Relaxed structures: P6/mmm LaCu2(10-10) on P63mc MgTe(10-10)

4 cells of LaCu2(10-10) on 2 of MgTe(10-10), with [1-216] along [1-21-3]; the film is strained by +4.0% and −1.2% in the plane and −1.6% along its normal. The learned potential PET-MAD placed the film on the substrate, for up to three pairs of terminations. DFT then relaxed up to 6 Å on each side of the interface, with the rest of the substrate held and the rest of the film rigid, and the same atoms of each slab alone.

The interface (32 Cu, 16 La, 20 Mg and 20 Te atoms), relaxed in r2SCAN+rVV10:
88
Lattice="4.5544 7.4361 0 -4.5544 7.4361 0 0 0 44.8" pbc="T T F"
Te -0.002 4.424 6.665
Te -0.002 11.861 6.665
Mg 0.001 6.939 7.525
Mg 0.001 14.375 7.525
Mg -2.278 3.749 8.088
Mg 2.276 3.749 8.088
Te -2.275 8.317 8.223
Te 2.28 8.317 8.223
Te -2.277 4.636 10.793
Te 2.277 4.636 10.793
Mg -2.279 7.42 10.884
Mg 2.276 7.42 10.884
Te 0 0.947 12.138
Mg 0 3.738 12.138
Te 0 8.383 12.138
Mg 0 11.174 12.138
Mg 0 0.02 14.767
Te 0 4.665 14.767
Mg 0 7.456 14.767
Te 0 12.101 14.767
Mg -2.277 3.738 16.082
Mg 2.277 3.738 16.082
Te -2.277 8.383 16.082
Te 2.277 8.383 16.082
Te -2.277 4.665 18.711
Te 2.277 4.665 18.711
Mg -2.277 7.456 18.711
Mg 2.277 7.456 18.711
Mg 0.003 11.07 19.897
Te 0.015 0.968 20.04
Mg 0 3.763 20.095
Te 0.027 8.3 20.073
Te -0.628 12.106 22.381
Mg -4.428 7.319 22.61
Te -0.502 4.688 22.71
Mg 0.222 7.374 22.717
Te -2.106 8.522 23.872
Te 2.522 8.47 24.109
Mg 1.799 3.85 24.185
Mg 1.119 11.693 24.473
Cu -0.858 3.556 25.071
Cu 3.396 5.851 25.055
Cu 0.202 9.159 25.121
Cu -3.478 6.885 25.273
Cu 0.236 1.672 26.188
Cu 1.526 7.113 26.182
Cu -0.851 11.07 26.276
Cu -2.003 5.276 26.407
La -1.509 8.221 27.362
La 2.031 9.874 27.43
La 0.806 4.477 27.522
La -0.24 13.6 27.771
Cu 1.353 7.172 28.646
Cu 0.321 1.618 28.685
Cu -0.934 10.849 28.749
Cu -1.954 5.355 28.812
Cu -0.854 3.435 29.947
Cu 0.242 8.998 29.917
Cu 2.465 5.316 29.967
Cu -3.056 7.243 29.965
La -0.298 6.243 31.184
La 3.118 8.102 31.184
La -2.575 9.961 31.184
La 0.841 11.82 31.184
Cu -0.868 3.454 32.413
Cu 2.547 5.313 32.413
Cu -3.146 7.172 32.413
Cu 0.27 9.031 32.413
Cu 0.272 1.597 33.607
Cu -2.005 5.315 33.607
Cu 1.411 7.174 33.607
Cu -0.866 10.892 33.607
La 0.835 4.379 34.802
La -1.442 8.097 34.802
La 1.973 9.956 34.802
La -0.304 13.675 34.802
Cu 0.276 1.595 36.062
Cu -2.001 5.313 36.062
Cu 1.415 7.172 36.062
Cu -0.862 10.89 36.062
Cu -0.863 3.452 37.303
Cu 2.553 5.312 37.303
Cu -3.14 7.171 37.303
Cu 0.276 9.03 37.303
La -0.293 6.238 38.208
La 3.123 8.097 38.208
La -2.571 9.956 38.208
La 0.845 11.816 38.208

The strained slab of P6/mmm LaCu2(10-10) alone (32 Cu and 16 La atoms), relaxed in r2SCAN+rVV10:
48
Lattice="4.5544 7.4361 0 -4.5544 7.4361 0 0 0 25.92" pbc="T T F"
Cu -1.451 3.012 6.478
Cu 3.171 5.658 6.478
Cu -3.725 6.73 6.478
Cu 0.891 9.377 6.478
Cu -0.028 1.334 7.461
Cu -2.297 5.056 7.46
Cu 1.75 7.338 7.46
Cu -0.537 11.051 7.461
La 0.86 4.335 8.3
La -1.417 8.053 8.301
La 1.997 9.916 9.015
La -0.279 13.631 9.015
Cu 0.507 1.659 9.842
Cu -1.769 5.378 9.843
Cu 1.212 7.016 9.842
Cu -1.067 10.732 9.844
Cu -0.629 3.507 11.061
Cu 2.347 5.167 11.061
Cu -2.908 7.225 11.061
Cu 0.07 8.885 11.062
La -0.283 6.196 12.329
La 3.133 8.055 12.329
La -2.56 9.914 12.329
La 0.856 11.774 12.329
Cu -0.853 3.408 13.557
Cu 2.562 5.267 13.557
Cu -3.131 7.126 13.557
Cu 0.285 8.985 13.557
Cu 0.287 1.55 14.751
Cu -1.99 5.268 14.751
Cu 1.426 7.127 14.751
Cu -0.851 10.845 14.751
La 0.85 4.333 15.946
La -1.427 8.051 15.946
La 1.989 9.91 15.946
La -0.288 13.628 15.946
Cu 0.291 1.549 17.207
Cu -1.986 5.267 17.207
Cu 1.43 7.126 17.207
Cu -0.847 10.844 17.207
Cu -0.847 3.406 18.447
Cu 2.568 5.265 18.447
Cu -3.125 7.124 18.447
Cu 0.291 8.983 18.447
La -0.278 6.192 19.352
La 3.138 8.051 19.352
La -2.555 9.91 19.352
La 0.86 11.769 19.352

The interface (32 Cu, 16 La, 20 Mg and 20 Te atoms), relaxed in r2SCAN+rVV10:
88
Lattice="4.5544 7.4361 0 -4.5544 7.4361 0 0 0 46.08" pbc="T T F"
Te -0.002 4.424 6.915
Te -0.002 11.861 6.915
Mg 0.001 6.939 7.775
Mg 0.001 14.375 7.775
Mg -2.278 3.749 8.338
Mg 2.276 3.749 8.338
Te -2.275 8.317 8.472
Te 2.28 8.317 8.472
Te -2.277 4.636 11.042
Te 2.277 4.636 11.042
Mg -2.279 7.42 11.134
Mg 2.276 7.42 11.134
Te 0 0.947 12.387
Mg 0 3.738 12.387
Te 0 8.383 12.387
Mg 0 11.174 12.387
Mg 0 0.02 15.017
Te 0 4.665 15.017
Mg 0 7.456 15.017
Te 0 12.101 15.017
Mg -2.277 3.738 16.331
Mg 2.277 3.738 16.331
Te -2.277 8.383 16.331
Te 2.277 8.383 16.331
Te -2.277 4.665 18.961
Te 2.277 4.665 18.961
Mg -2.277 7.456 18.961
Mg 2.277 7.456 18.961
Mg -0.002 3.734 20.249
Mg 0.001 11.121 20.206
Te 0.001 0.951 20.262
Te 0 8.343 20.32
Te 0.109 12.061 22.806
Te -0.069 4.669 22.855
Mg -4.424 7.406 22.854
Mg -0.098 7.461 22.981
Te -2.334 8.729 24.232
Mg 2.308 4.426 24.329
Te 2.362 7.797 24.369
Mg -2.276 4.379 24.57
Cu 0.016 3.634 25.985
Cu -2.029 6.764 26.02
Cu 0.05 12.768 25.967
Cu 2.206 9.668 26.143
La -1.005 10.006 27.029
La 1.231 6.303 27.084
La 0.101 0.762 27.153
La -2.232 4.531 27.843
Cu 0.77 3.549 28.341
Cu -0.626 12.811 28.347
Cu -1.492 7.345 28.384
Cu 1.676 9.051 28.448
Cu 2.87 7.228 29.583
Cu -2.688 9.145 29.569
Cu -0.254 5.487 29.672
Cu 0.397 10.882 29.672
La 2.352 4.462 30.835
La -1.016 2.568 30.874
La -3.388 6.397 30.886
La 0.076 8.184 30.918
Cu -0.496 5.402 32.092
Cu 2.92 7.261 32.092
Cu -2.773 9.12 32.092
Cu 0.643 10.98 32.092
Cu 0.645 3.545 33.287
Cu -1.632 7.263 33.287
Cu 1.783 9.122 33.287
Cu -0.494 12.84 33.287
La 0.075 0.755 34.516
La -2.202 4.473 34.516
La 1.213 6.332 34.516
La -1.064 10.05 34.516
Cu 0.644 3.545 35.755
Cu -1.633 7.263 35.755
Cu 1.783 9.122 35.755
Cu -0.494 12.84 35.755
Cu -0.495 5.404 36.892
Cu 2.921 7.263 36.892
Cu -2.772 9.123 36.892
Cu 0.644 10.982 36.892
La -1.069 2.609 38.136
La 2.346 4.468 38.136
La -3.347 6.327 38.136
La 0.069 8.186 38.136
Cu -0.496 5.397 39.251
Cu 2.92 7.256 39.251
Cu -2.773 9.115 39.251
Cu 0.643 10.974 39.251

The strained slab of P6/mmm LaCu2(10-10) alone (32 Cu and 16 La atoms), relaxed in r2SCAN+rVV10:
48
Lattice="4.5544 7.4361 0 -4.5544 7.4361 0 0 0 26.88" pbc="T T F"
Cu 0.074 3.266 6.865
Cu -2.204 6.985 6.865
Cu 2.383 9.365 6.864
Cu 0.105 13.085 6.864
La 1.227 6.317 7.76
La -1.05 10.035 7.76
La 0.088 0.74 8.342
La -2.189 4.458 8.341
Cu 0.881 3.622 9.124
Cu -1.396 7.34 9.124
Cu 1.573 9.014 9.123
Cu -0.705 12.732 9.123
Cu -0.247 5.482 10.324
Cu 2.702 7.157 10.324
Cu -2.524 9.2 10.324
Cu 0.425 10.875 10.324
La -1.048 2.603 11.591
La 2.367 4.462 11.636
La -3.325 6.321 11.59
La 0.09 8.18 11.636
Cu -0.481 5.393 12.803
Cu 2.934 7.252 12.803
Cu -2.758 9.111 12.803
Cu 0.657 10.97 12.803
Cu 0.659 3.535 13.997
Cu -1.618 7.253 13.997
Cu 1.798 9.112 13.997
Cu -0.479 12.831 13.997
La 0.089 0.746 15.226
La -2.188 4.464 15.226
La 1.228 6.323 15.226
La -1.049 10.041 15.226
Cu 0.659 3.536 16.465
Cu -1.618 7.254 16.465
Cu 1.797 9.113 16.465
Cu -0.48 12.831 16.465
Cu -0.48 5.395 17.602
Cu 2.936 7.254 17.602
Cu -2.757 9.113 17.602
Cu 0.658 10.972 17.602
La -1.055 2.6 18.847
La 2.361 4.459 18.847
La -3.332 6.318 18.847
La 0.084 8.177 18.847
Cu -0.481 5.388 19.962
Cu 2.934 7.247 19.962
Cu -2.759 9.106 19.962
Cu 0.657 10.965 19.962

The interface (32 Cu, 16 La, 20 Mg and 20 Te atoms), relaxed in r2SCAN+rVV10:
88
Lattice="4.5544 7.4361 0 -4.5544 7.4361 0 0 0 46.08" pbc="T T F"
Te -0.002 4.424 6.76
Te -0.002 11.861 6.76
Mg 0.001 6.939 7.62
Mg 0.001 14.375 7.62
Mg -2.278 3.749 8.183
Mg 2.276 3.749 8.183
Te -2.275 8.317 8.317
Te 2.28 8.317 8.317
Te -2.277 4.636 10.887
Te 2.277 4.636 10.887
Mg -2.279 7.42 10.979
Mg 2.276 7.42 10.979
Te 0 0.947 12.232
Mg 0 3.738 12.232
Te 0 8.383 12.232
Mg 0 11.174 12.232
Mg 0 0.02 14.862
Te 0 4.665 14.862
Mg 0 7.456 14.862
Te 0 12.101 14.862
Mg -2.277 3.738 16.176
Mg 2.277 3.738 16.176
Te -2.277 8.383 16.176
Te 2.277 8.383 16.176
Te -2.277 4.665 18.806
Te 2.277 4.665 18.806
Mg -2.277 7.456 18.806
Mg 2.277 7.456 18.806
Te -0.009 8.526 19.916
Te 0.021 0.945 20.056
Mg 0.006 3.74 20.135
Mg -0.009 11.308 20.273
Mg -0.176 7.448 22.405
Mg -4.298 7.412 22.656
Te -0.124 4.673 22.805
Te -0.044 12.108 23.053
Te 2.28 8.34 23.441
Te -2.154 8.657 23.83
Mg 2.005 5.583 24.407
Mg 2.325 11.032 24.38
La -1.366 6.525 26.24
La 0.893 2.724 26.252
La 2.125 8.281 26.646
La -0.168 11.976 26.562
Cu -1.866 3.706 27.165
Cu 1.483 5.468 27.152
Cu -4.142 7.398 27.555
Cu -0.809 9.198 27.616
Cu -2.906 5.522 28.62
Cu 0.298 7.243 28.625
Cu -2.052 11.083 28.61
Cu -0.688 1.921 28.655
La -0.201 4.601 29.803
La 3.223 6.422 29.904
La -2.494 8.304 29.892
La 0.957 10.172 29.913
Cu -0.774 1.799 31.095
Cu -3.041 5.515 31.084
Cu 0.383 7.38 31.078
Cu -1.91 11.095 31.075
Cu -1.904 3.659 32.27
Cu 1.511 5.518 32.27
Cu -4.181 7.377 32.27
Cu -0.766 9.236 32.27
La 0.942 2.728 33.499
La -1.336 6.446 33.499
La 2.08 8.305 33.499
La -0.197 12.023 33.499
Cu -1.906 3.658 34.727
Cu 1.51 5.517 34.727
Cu -4.184 7.376 34.727
Cu -0.768 9.235 34.727
Cu -0.768 1.798 35.911
Cu -3.045 5.516 35.911
Cu 0.371 7.375 35.911
Cu -1.907 11.093 35.911
La -0.192 4.585 37.131
La 3.224 6.444 37.131
La -2.469 8.303 37.131
La 0.946 10.162 37.131
Cu -0.764 1.793 38.352
Cu -3.041 5.511 38.352
Cu 0.375 7.37 38.352
Cu -1.902 11.089 38.352
Cu -1.899 3.655 39.352
Cu 1.517 5.514 39.352
Cu -4.176 7.373 39.352
Cu -0.76 9.232 39.352

The strained slab of P6/mmm LaCu2(10-10) alone (32 Cu and 16 La atoms), relaxed in r2SCAN+rVV10:
48
Lattice="4.5544 7.4361 0 -4.5544 7.4361 0 0 0 25.92" pbc="T T F"
La 0.933 2.734 6.492
La -1.344 6.452 6.492
La 2.071 8.311 6.492
La -0.206 12.029 6.492
Cu -1.914 3.664 7.453
Cu 1.502 5.523 7.453
Cu -4.191 7.382 7.453
Cu -0.775 9.241 7.453
Cu -0.775 1.806 8.683
Cu -3.052 5.524 8.683
Cu 0.364 7.383 8.683
Cu -1.913 11.101 8.683
La -0.206 4.596 9.918
La 3.21 6.455 9.918
La -2.483 8.314 9.918
La 0.933 10.173 9.918
Cu -0.777 1.809 11.145
Cu -3.054 5.527 11.145
Cu 0.362 7.386 11.145
Cu -1.915 11.104 11.145
Cu -1.915 3.669 12.314
Cu 1.501 5.528 12.314
Cu -4.192 7.387 12.314
Cu -0.776 9.246 12.314
La 0.931 2.738 13.543
La -1.346 6.456 13.543
La 2.07 8.315 13.543
La -0.208 12.033 13.543
Cu -1.917 3.668 14.771
Cu 1.499 5.527 14.771
Cu -4.194 7.386 14.771
Cu -0.778 9.245 14.771
Cu -0.779 1.808 15.956
Cu -3.056 5.526 15.956
Cu 0.36 7.385 15.956
Cu -1.917 11.103 15.956
La -0.203 4.595 17.175
La 3.213 6.454 17.175
La -2.48 8.313 17.175
La 0.936 10.172 17.175
Cu -0.774 1.804 18.396
Cu -3.051 5.522 18.396
Cu 0.364 7.381 18.396
Cu -1.913 11.099 18.396
Cu -1.91 3.665 19.396
Cu 1.506 5.524 19.396
Cu -4.187 7.383 19.396
Cu -0.771 9.242 19.396
